Relaxed crystal structures

LiRh2Al (Fm-3m), relaxed in PBEsol:
{"group": "Fm-3m", "cell": {"a": 5.851}, "sites": [["Rh", "8c", 0.25, 0.25, 0.25], ["Al", "4a", 0, 0, 0], ["Li", "4b", 0.5, 0.5, 0.5]]}
